La2HfN2O2 (P-6m2)

This crystal was built from La2ZrN2S2 (P-6m2; itself a randomly generated crystal) by replacing Zr by Sn, then replacing Sn by Hf, then replacing S by O.

r2SCAN: meta-GGA DFT (VASP), gave the structure
PBE: plane-wave DFT (VASP), relaxed for itself
MACE-MPA-0: machine-learned potential, relaxed for itself

Computing times, on virtual CPUs of a shared server
Method | k-points | One run
r2SCAN (VASP) | 8×8×2 | 2.1 min on 1 CPU
PBE (VASP) | 8×8×2 | 69 s on 1 CPU
r2SCAN+rVV10 (VASP) | 8×8×2 | 4.5 min on 1 CPU
MACE-MPA-0 | n/a | under 1 s on 1 CPU
One run is the wall time to compute the 7-atom cell from scratch, at fixed geometry with those k-points, plus any analysis of its bands, orbitals and charges, which differs between methods.

A machine-learned potential finds that this structure, once disturbed, distorts and gains at least 93 meV per atom.

Property | r2SCAN | PBE | MACE-MPA-0
Band gap (eV) | 1.79 | 1.49 | n/a
Formation energy (eV/atom) | −2.487 | −2.196 | −2.337
Volume per atom (Å³) | 16.05 | 16.28 | 16.39
Harmonic-mean electron mass (m_e) | 0.955 | 0.901 | n/a
Harmonic-mean hole mass (m_e) | 0.65 | 0.62 | n/a

In r2SCAN the gap is direct; the valence edge is mainly N p and O p; the conduction edge is mainly La d and La f. r2SCAN in the program GPAW has no result, as it didn't converge within the allowed steps.

At 0 K, MACE-MPA-0 finds it unstable against strain.

The crystal is hexagonal (P-6m2). Its primitive cell in POSCAR format:
La2HfN2O2
1.0
3.5961 0 0
-1.798 3.1143 0
0 0 10.0331
N O Hf La
2 2 1 2
Direct
0 0 0
0.6667 0.3333 0.5
0 0 0.7128
0 0 0.2872
0 0 0.5
0.3333 0.6667 0.1638
0.3333 0.6667 0.8362

La has 3 N at 2.65 and 3 O at 2.42 Å; Hf has 3 N at 2.08 and 2 O at 2.13 Å.